Relaxed surfaces of V3AlH (P42/mnm)

Miller indices refer to the conventional cell with roughly a = 6.9 Å, c = 4.9 Å. A slab's termination, or an adsorbate's site, needn't be the most stable one. Unless it was free, the lattice is the bulk crystal's, which may come from another functional.

A (001) slab (12 Al, 12 H and 36 V atoms), relaxed in r2SCAN:
60
Lattice="6.876 0 0 0 6.876 0 0 0 28.9155" pbc="T T F"
V 3.438 3.438 7.338
H 0.863 0.863 8.037
H 6.013 6.013 8.037
Al 5.169 1.707 8.349
Al 1.707 5.169 8.349
V 2.63 0.93 8.591
V 0.93 2.63 8.591
V 5.946 4.246 8.591
V 4.246 5.946 8.591
V 0 0 9.47
V 3.438 3.438 9.498
V 4.304 0.789 10.781
V 6.087 2.572 10.781
V 0.789 4.304 10.781
V 2.572 6.087 10.781
Al 1.724 1.724 10.902
H 4.307 2.569 10.859
H 2.569 4.307 10.859
Al 5.152 5.152 10.902
V 0 0 11.904
V 3.438 3.438 12.14
H 0.856 0.856 13.208
Al 5.176 1.7 13.228
Al 1.7 5.176 13.228
H 6.02 6.02 13.208
V 2.638 0.869 13.263
V 0.869 2.638 13.263
V 6.007 4.238 13.263
V 4.238 6.007 13.263
V 3.438 3.438 14.4
V 0 0 14.515
V 4.307 0.8 15.653
Al 1.738 1.738 15.688
H 4.294 2.582 15.708
V 6.076 2.569 15.653
V 0.8 4.307 15.653
H 2.582 4.294 15.708
Al 5.138 5.138 15.688
V 2.569 6.076 15.653
V 0 0 16.775
V 3.438 3.438 17.011
Al 5.162 1.714 18.014
Al 1.714 5.162 18.014
H 0.869 0.869 18.056
V 2.649 0.866 18.134
V 0.866 2.649 18.134
V 6.01 4.227 18.134
V 4.227 6.01 18.134
H 6.007 6.007 18.056
V 0 0 19.418
V 3.438 3.438 19.446
V 4.368 0.808 20.324
V 6.068 2.508 20.324
V 0.808 4.368 20.324
V 2.508 6.068 20.324
Al 1.731 1.731 20.567
Al 5.145 5.145 20.567
H 4.301 2.575 20.878
H 2.575 4.301 20.878
V 0 0 21.577

A (101) slab (12 Al, 12 H and 36 V atoms), relaxed in r2SCAN:
60
Lattice="6.876 0 0 0 8.4114 0 0 0 25.443" pbc="T T F"
H 2.48 3.345 6.947
H 0.958 7.551 6.947
V 0.744 3.498 7.616
V 2.694 7.704 7.616
Al 5.134 2.629 7.765
Al 5.179 6.834 7.765
V 0.02 0.473 7.902
V 3.418 4.678 7.902
V 2.459 2.145 8.362
V 0.979 6.351 8.362
V 4.254 0.657 9.208
V 6.06 4.863 9.208
V 0.057 2.064 9.597
V 3.381 6.27 9.597
Al 1.739 0.008 9.877
Al 1.699 4.213 9.877
V 4.206 3.464 10.167
V 6.108 7.67 10.167
H 5.97 3.443 10.273
H 4.344 7.649 10.273
H 0.856 2.08 11.213
H 2.582 6.286 11.213
V 2.649 2.076 11.295
V 0.789 6.282 11.295
Al 5.177 1.363 11.68
Al 5.137 5.568 11.68
V 6.846 3.511 11.81
V 3.468 7.717 11.81
V 0.853 0.66 12.296
V 2.585 4.866 12.296
V 4.291 3.506 13.147
V 6.023 7.712 13.147
V 3.408 0.655 13.633
V 0.03 4.861 13.633
Al 1.739 2.804 13.763
Al 1.699 7.009 13.763
V 6.087 2.09 14.148
V 4.227 6.296 14.148
H 4.294 2.086 14.23
H 6.02 6.292 14.23
H 2.532 0.723 15.17
H 0.906 4.929 15.17
V 0.768 0.702 15.277
V 2.67 4.908 15.277
Al 5.177 4.159 15.566
Al 5.137 8.364 15.566
V 3.495 2.102 15.846
V 6.819 6.308 15.846
V 0.816 3.509 16.235
V 2.622 7.715 16.235
V 5.897 2.021 17.081
V 4.417 6.227 17.081
V 3.458 3.694 17.541
V 6.856 7.899 17.541
Al 1.696 1.538 17.678
Al 1.742 5.743 17.678
V 4.182 0.668 17.827
V 6.132 4.874 17.827
H 5.918 0.821 18.496
H 4.396 5.026 18.496

A (110) slab (12 Al, 12 H and 36 V atoms), relaxed in r2SCAN with the first 20 atoms held:
60
Lattice="4.8449 0 0 0 9.7241 0 0 0 27.9203" pbc="T T F"
H 0 4.862 12.142
V 2.422 2.49 12.163
V 2.422 7.234 12.163
Al 2.422 0 13.318
V 0 1.247 13.289
V 0 8.477 13.289
V 0 3.615 13.406
Al 2.422 4.862 13.376
V 0 6.109 13.406
V 2.422 2.372 14.531
V 2.422 7.352 14.531
H 0 0 14.552
V 1.301 0 15.778
V 3.544 0 15.778
Al 0 2.402 15.778
H 2.422 3.636 15.778
V 1.122 4.862 15.778
V 3.723 4.862 15.778
H 2.422 6.088 15.778
Al 0 7.322 15.778
H 0 0 7.196
V 2.422 2.462 7.421
V 2.422 7.262 7.421
Al 2.422 4.862 8.418
Al 2.422 0 8.548
V 0 3.524 8.497
V 0 6.2 8.497
V 0 1.195 8.589
V 0 8.529 8.589
V 2.422 2.484 9.569
V 2.422 7.24 9.569
H 0 4.862 9.662
V 1.14 0 10.923
V 3.705 0 10.923
H 2.422 1.243 10.905
Al 0 2.453 10.94
V 1.282 4.862 10.907
V 3.563 4.862 10.907
Al 0 7.271 10.94
H 2.422 8.481 10.905
H 0 0 17.006
V 2.422 2.372 17.015
V 2.422 7.352 17.015
Al 2.422 4.862 18.109
Al 2.422 0 18.161
V 0 3.62 18.162
V 0 6.104 18.162
V 0 1.246 18.277
V 0 8.478 18.277
H 0 4.862 19.426
V 2.422 2.419 19.568
V 2.422 7.306 19.568
V 1.175 0 20.412
V 3.67 0 20.412
V 1.401 4.862 20.517
V 3.444 4.862 20.517
Al 0 2.458 20.645
Al 0 7.266 20.645
H 2.422 1.251 20.99
H 2.422 8.473 20.99

A (102) slab (20 Al, 20 H and 60 V atoms), relaxed in r2SCAN:
100
Lattice="6.876 0 0 0 14.5804 0 0 0 26.9574" pbc="T T F"
H 2.374 3.231 7.184
V 6.353 0.021 7.481
Al 5.025 2.271 7.766
V 0.619 3.23 7.865
V 2.43 1.722 8.245
H 1.044 7.231 8.265
V 3.388 4.226 8.425
H 4.315 12.79 8.82
Al 1.654 13.738 8.829
V 4.227 0.051 8.864
Al 5.219 6.37 8.867
V 2.763 7.426 8.971
V 6.864 1.195 9.343
V 1.01 5.726 9.346
H 2.601 11.148 9.374
V 6.052 13.042 9.409
V 0.163 8.312 9.52
V 6.039 4.051 9.701
V 0.855 11.326 9.949
Al 5.231 10.472 9.96
Al 1.684 3.257 10.195
V 4.193 2.424 10.33
H 5.968 2.406 10.385
V 3.405 12.45 10.416
V 3.405 5.303 10.466
V 2.565 9.677 10.511
H 0.83 0.78 10.911
V 2.625 0.771 10.861
V 4.342 8.137 10.881
Al 5.164 0.018 11.267
Al 1.782 7.279 11.32
V 6.156 6.471 11.409
H 4.381 6.458 11.488
V 0.873 13.67 11.472
V 0.081 9.303 11.644
V 6.868 2.022 11.866
H 2.621 4.844 12.026
V 6.041 12.162 11.993
V 0.824 4.855 12.109
Al 5.17 4.043 12.292
Al 1.729 11.332 12.42
V 4.264 10.502 12.551
V 2.606 3.181 12.677
H 6.05 10.488 12.655
V 3.446 13.295 12.778
V 3.501 6.074 12.979
V 4.329 1.661 13.168
H 0.862 8.92 13.217
V 2.676 8.9 13.214
Al 1.783 0.771 13.482
Al 5.221 8.106 13.475
H 4.3 14.538 13.74
V 6.114 14.558 13.744
V 0.891 7.216 13.789
V 0.063 2.803 13.978
V 0.008 10.163 14.18
V 6.044 5.696 14.281
H 2.612 12.969 14.302
V 0.826 12.956 14.407
Al 5.167 12.126 14.538
Al 1.732 4.834 14.665
V 4.262 4.023 14.848
H 6.059 4.033 14.932
V 2.603 11.296 14.965
V 3.43 6.856 15.091
V 3.519 14.155 15.314
H 0.943 2.419 15.469
V 2.719 2.407 15.548
V 4.311 9.788 15.485
Al 5.22 1.598 15.638
Al 1.726 8.859 15.69
H 4.268 8.097 16.047
V 0.904 0.74 16.077
V 6.063 8.106 16.097
V 6.003 13.781 16.447
V 6.843 3.574 16.491
V 6.843 11.008 16.542
V 0.755 6.454 16.628
H 2.53 6.472 16.573
Al 5.122 5.621 16.762
V 4.293 12.131 17.008
Al 1.793 12.986 16.997
V 2.601 4.826 17.256
V 3.601 0.565 17.438
V 2.614 10.416 17.548
V 4.448 3.152 17.611
V 3.426 7.682 17.615
H 6.039 12.31 17.583
V 6.201 1.451 17.986
Al 1.781 2.508 18.09
V 0.789 8.827 18.094
Al 5.092 9.719 18.128
H 0.877 10.668 18.138
V 6.826 4.651 18.532
H 4.482 1.646 18.692
V 5.868 7.155 18.713
V 4.057 5.648 19.092
Al 1.587 6.607 19.191
V 2.915 8.856 19.476
H 5.812 5.647 19.773

A (311) slab (24 Al, 24 H and 72 V atoms), relaxed in r2SCAN:
120
Lattice="8.4114 0 0 0.0395 13.7277 0 0 0 25.544" pbc="T T F"
H 7.674 5.713 7.069
H 5.133 0.006 7.503
V 8.273 4.006 7.539
V 3.872 6.1 7.608
H 1.035 10.176 7.561
Al 2.519 1.873 7.745
Al 6.828 8.434 7.745
V 7.668 10.89 7.691
V 3.414 13.071 7.708
Al 6.903 1.645 7.831
Al 2.808 8.595 7.814
H 6.431 4.037 7.878
V 0.607 6.677 7.915
V 4.875 10.422 7.865
V 0.498 0.025 8.015
V 4.651 3.463 8.013
V 6.428 12.695 8.369
V 2.189 4.526 8.487
V 6.414 5.791 8.466
V 2.258 11.187 8.463
V 4.802 0.82 9.15
H 4.923 9.347 9.241
V 0.529 2.542 9.33
V 4.921 7.556 9.278
V 0.739 9.467 9.253
V 6.316 3.453 9.731
V 2.101 6.801 9.713
V 6.35 10.309 9.711
V 2.122 13.716 9.677
H 6.237 0.01 9.831
H 2.019 3.401 9.851
Al 0.046 5.117 9.924
Al 0.067 11.972 9.915
Al 4.285 12.02 9.901
Al 4.251 5.126 9.962
V 7.726 7.68 10.117
V 3.552 2.55 10.176
V 7.785 0.8 10.31
H 3.517 7.736 10.343
V 3.496 9.51 10.311
V 6.303 5.959 11.304
V 2.185 11.069 11.296
H 2.17 12.867 11.263
V 2.089 4.31 11.387
V 6.352 12.835 11.36
Al 5.608 1.7 11.718
H 3.586 3.416 11.741
H 7.798 6.837 11.685
Al 1.389 8.54 11.727
Al 5.612 8.539 11.719
V 3.556 0.039 11.826
Al 1.425 1.725 11.774
V 7.721 3.416 11.766
V 7.704 10.183 11.791
V 3.503 6.839 11.862
V 0.809 5.949 12.315
H 0.69 11.143 12.257
V 4.963 11.147 12.251
V 0.755 12.918 12.35
V 5.021 4.27 12.359
V 7.736 0.762 13.194
V 7.682 7.73 13.229
V 3.469 9.41 13.185
V 3.527 2.532 13.293
H 7.801 2.536 13.287
V 4.987 6.84 13.682
V 4.934 13.64 13.718
V 0.787 3.496 13.753
Al 2.878 5.14 13.825
Al 7.101 5.139 13.817
V 0.769 10.263 13.778
H 4.904 10.264 13.803
Al 2.882 11.979 13.826
Al 7.065 11.954 13.77
H 0.692 6.842 13.859
V 2.138 0.844 14.184
V 6.305 2.611 14.249
V 2.187 7.72 14.24
V 6.402 9.369 14.157
H 6.32 0.812 14.281
V 4.994 4.169 15.233
H 4.974 5.944 15.201
V 0.705 12.879 15.234
V 0.765 5.999 15.427
V 4.938 11.129 15.368
Al 0.012 1.707 15.629
Al 4.206 1.659 15.643
Al 0.033 8.563 15.62
Al 4.239 8.554 15.582
H 6.472 10.278 15.693
H 2.253 13.67 15.713
V 2.14 3.371 15.833
V 6.389 6.879 15.831
V 2.175 10.226 15.813
V 6.408 13.691 15.867
V 7.961 11.138 16.214
V 7.752 4.212 16.291
H 3.567 4.332 16.303
V 3.569 6.123 16.266
V 3.689 12.859 16.394
V 6.232 2.492 17.081
V 2.077 7.888 17.078
V 6.301 9.153 17.058
V 2.062 0.984 17.175
V 3.84 10.216 17.532
V 7.992 13.654 17.529
V 7.884 7.003 17.629
V 3.615 3.257 17.68
Al 5.682 5.084 17.73
H 2.059 9.642 17.666
Al 1.587 12.035 17.713
V 5.077 0.608 17.836
Al 1.662 5.245 17.799
Al 5.972 11.806 17.799
V 0.822 2.79 17.853
V 4.618 7.579 17.937
H 7.456 3.504 17.983
V 0.217 9.674 18.005
H 3.358 13.673 18.041
H 0.816 7.967 18.475
